Relaxed structures from a DFT study of one C atom on free-standing monolayer h-BN with a divacancy

They can include metastable forms, forms that only their symmetry keeps from distorting, and reference structures, such as a clean host or a free molecule. Many lattices were held, and may come from another functional. Learned potentials proposed many of the starting structures, and made any amorphous part.

A sheet (35 B, 1 C and 35 N atoms), relaxed in r2SCAN+rVV10:
71
Lattice="14.9898 0 0 -7.4949 12.9816 0 0 0 14" pbc="T T F"
B 1.774 0.126 6.591
B 8.272 11.381 6.592
B 4.356 0.335 6.72
N 1.776 1.643 6.651
N 4.334 1.774 6.662
N 6.842 1.804 6.718
B 3.048 2.431 6.654
B 5.583 2.515 6.676
B 8.085 2.536 6.737
N 3.084 3.904 6.676
N 5.594 3.962 6.656
N 8.092 3.982 6.709
B 1.852 4.642 6.738
B 4.339 4.667 6.664
B 6.843 4.703 6.67
B 9.341 4.711 6.737
N 1.876 6.101 6.743
N 4.37 6.131 6.675
N 6.86 6.155 6.656
N 9.353 6.154 6.718
B 3.125 6.849 6.717
B 5.622 6.889 6.664
B 8.108 6.888 6.676
N 3.149 8.305 6.744
N 8.125 8.341 6.663
N 5.655 8.357 6.676
B 9.382 9.04 6.72
B 4.4 9.056 6.739
B 6.913 9.126 6.654
N -5.584 10.478 6.717
N 6.96 10.621 6.652
B -4.318 11.147 6.74
N -4.372 12.577 6.717
B 6.861 0.358 6.756
B 9.357 0.373 6.806
N 9.337 1.817 6.792
B 10.572 2.55 6.833
N 0.604 3.897 6.819
N -1.893 3.956 6.84
N 10.589 3.986 6.791
B -0.628 4.655 6.833
B 11.85 4.691 6.805
N -3.126 6.13 6.788
N -0.616 6.102 6.812
B -1.863 6.833 6.804
B 0.635 6.831 6.787
B 10.615 6.86 6.755
N -4.362 8.299 6.76
N -1.851 8.274 6.804
N 0.647 8.28 6.798
B -3.099 8.996 6.786
B -0.602 9.001 6.806
B 1.896 9.015 6.788
N -3.081 10.433 6.782
N -0.597 10.447 6.805
N 1.902 10.463 6.813
N 4.421 10.509 6.82
B -1.846 11.166 6.786
B 0.645 11.178 6.805
B 3.149 11.197 6.834
N -1.874 12.609 6.76
N 0.623 12.623 6.789
N 3.122 12.642 6.842
B 11.841 0.404 6.923
N 11.817 1.831 6.92
B 0.588 2.433 6.865
B 13.064 2.524 6.922
B 5.682 11.255 6.866
N -0.698 1.75 7.076
N 5.629 12.71 7.077
C 14.29 0.404 7.409

A sheet (35 B, 1 C and 35 N atoms), relaxed in r2SCAN+rVV10:
71
Lattice="14.9898 0 0 -7.4949 12.9816 0 0 0 14" pbc="T T F"
N 5.405 12.486 6.521
B 11.822 0.312 6.946
B 5.537 11.143 6.928
N 4.296 10.419 7.042
N 3.066 12.587 7.048
B 3.055 11.147 7.077
B 9.343 0.346 7.198
N 11.925 1.72 7.215
B 4.33 8.997 7.197
N 1.814 10.435 7.207
N 6.797 10.507 7.183
B 6.859 0.368 7.35
N 9.397 1.788 7.263
B 13.246 2.301 7.329
B 8.156 2.527 7.336
B 10.671 2.48 7.285
B 5.63 6.877 7.339
N 3.086 8.282 7.289
N 5.604 8.314 7.254
N 8.095 8.342 7.347
B 1.828 8.995 7.283
B 6.84 9.055 7.265
N -0.678 10.454 7.343
B 0.574 11.168 7.273
B 7.932 11.371 7.316
N 0.597 12.613 7.276
C 0.382 0.084 7.357
B 4.367 0.4 7.421
B 1.884 0.501 7.409
N -0.396 1.518 7.388
N 6.902 1.814 7.37
B 0.702 2.494 7.448
B 5.669 2.552 7.42
N -1.805 3.821 7.394
N 10.657 3.927 7.357
N 5.66 3.996 7.421
N 8.154 3.973 7.366
B -0.61 4.631 7.429
B 11.922 4.609 7.382
B 4.412 4.727 7.434
B 6.906 4.71 7.387
B 9.406 4.683 7.367
N -3.118 6.089 7.399
N -0.64 6.09 7.423
N 1.863 6.124 7.422
N 9.378 6.138 7.378
N 4.385 6.16 7.387
N 6.887 6.157 7.366
B -1.887 6.831 7.408
B 0.601 6.829 7.404
B 3.111 6.848 7.372
B 8.129 6.883 7.364
B 10.619 6.861 7.39
N -4.42 8.335 7.394
N -1.917 8.288 7.399
N 0.581 8.275 7.357
B -3.167 9.039 7.398
B -0.669 9.006 7.366
B 9.311 9.111 7.375
N -3.191 10.492 7.398
N -5.745 10.602 7.385
B -4.445 11.247 7.399
B -1.923 11.193 7.377
N -1.894 12.638 7.388
N -4.404 12.688 7.408
N 4.426 1.84 7.453
N 1.989 1.9 7.477
B 3.211 2.594 7.479
N 0.647 3.937 7.456
N 3.171 4.019 7.478
B 1.891 4.684 7.459
